Relaxed surfaces of Co2MnGe (Fm-3m)

Miller indices refer to the conventional cell with roughly a = 5.7 Å. A slab's termination, or an adsorbate's site, needn't be the most stable one. Unless it was free, the lattice is the bulk crystal's, which may come from another functional.

A (110) slab (8 Co, 4 Ge and 4 Mn atoms, net moment 20.2 μB), relaxed in RPBE:
16
Lattice="4.0873 0 0 0 5.7803 0 0 0 20.4109" pbc="T T F"
Mn 0 0 7.062
Ge 0 2.89 7.083
Co 2.044 1.513 7.245
Co 2.044 4.268 7.245
Ge 2.044 0 9.178
Co 0 1.452 9.178
Mn 2.044 2.89 9.216
Co 0 4.329 9.178
Mn 0 0 11.195
Co 2.044 1.439 11.233
Ge 0 2.89 11.233
Co 2.044 4.342 11.233
Co 0 1.378 13.166
Co 0 4.403 13.166
Ge 2.044 0 13.328
Mn 2.044 2.89 13.349

A (110) slab with H added as an adsorbate (16 Co, 8 Ge, 1 H and 8 Mn atoms, net moment 39.7 μB), relaxed in RPBE with the first 16 atoms held:
33
Lattice="4.0873 5.7803 0 -4.0873 5.7803 0 0 0 20.4109" pbc="T T F"
Mn 0 0 5.812
Ge 0 2.89 5.833
Mn 0 5.78 5.812
Ge 0 8.67 5.833
Co -2.044 4.268 5.995
Co 2.044 4.268 5.995
Co -2.044 7.293 5.995
Co 2.044 7.293 5.995
Co 0 1.452 7.928
Co 0 4.329 7.928
Ge -2.044 5.78 7.928
Ge 2.044 5.78 7.928
Co 0 7.232 7.928
Co 0 10.109 7.928
Mn -2.044 2.89 7.966
Mn 2.044 2.89 7.966
Mn 0 0.008 9.945
Mn 0 5.772 9.945
Ge 0 2.89 9.953
Co -2.047 4.34 9.985
Co 2.047 4.34 9.985
Co -2.04 7.221 9.985
Co 2.04 7.221 9.985
Ge 0 8.67 10.001
Co 0 1.406 11.923
Co 0 4.374 11.923
Co -0.001 7.128 11.911
Co -0.001 10.213 11.911
Ge -2.044 5.78 12.088
Ge 2.043 5.78 12.088
Mn -2.021 8.67 12.124
Mn 2.02 8.67 12.125
H -0.017 2.89 12.848

A (110) slab (16 Co, 8 Ge and 8 Mn atoms, net moment 40.3 μB), relaxed in RPBE with the first 16 atoms held:
32
Lattice="4.0873 5.7803 0 -4.0873 5.7803 0 0 0 20.4109" pbc="T T F"
Mn 0 0 5.812
Ge 0 2.89 5.833
Mn 0 5.78 5.812
Ge 0 8.67 5.833
Co -2.044 4.268 5.995
Co 2.044 4.268 5.995
Co -2.044 7.293 5.995
Co 2.044 7.293 5.995
Co 0 1.452 7.928
Co 0 4.329 7.928
Ge -2.044 5.78 7.928
Ge 2.044 5.78 7.928
Co 0 7.232 7.928
Co 0 10.109 7.928
Mn -2.044 2.89 7.966
Mn 2.044 2.89 7.966
Mn 0 0 9.945
Mn 0 5.78 9.945
Ge 0 2.89 9.983
Co -2.044 4.342 9.984
Co 2.044 4.342 9.984
Co -2.044 7.219 9.984
Co 2.043 7.219 9.984
Ge 0 8.67 9.984
Co 0 1.38 11.915
Co 0 4.4 11.915
Co 0 7.159 11.915
Co 0 10.182 11.915
Mn -2.044 2.89 12.095
Mn 2.044 2.89 12.095
Ge -2.044 5.78 12.082
Ge 2.044 5.78 12.082
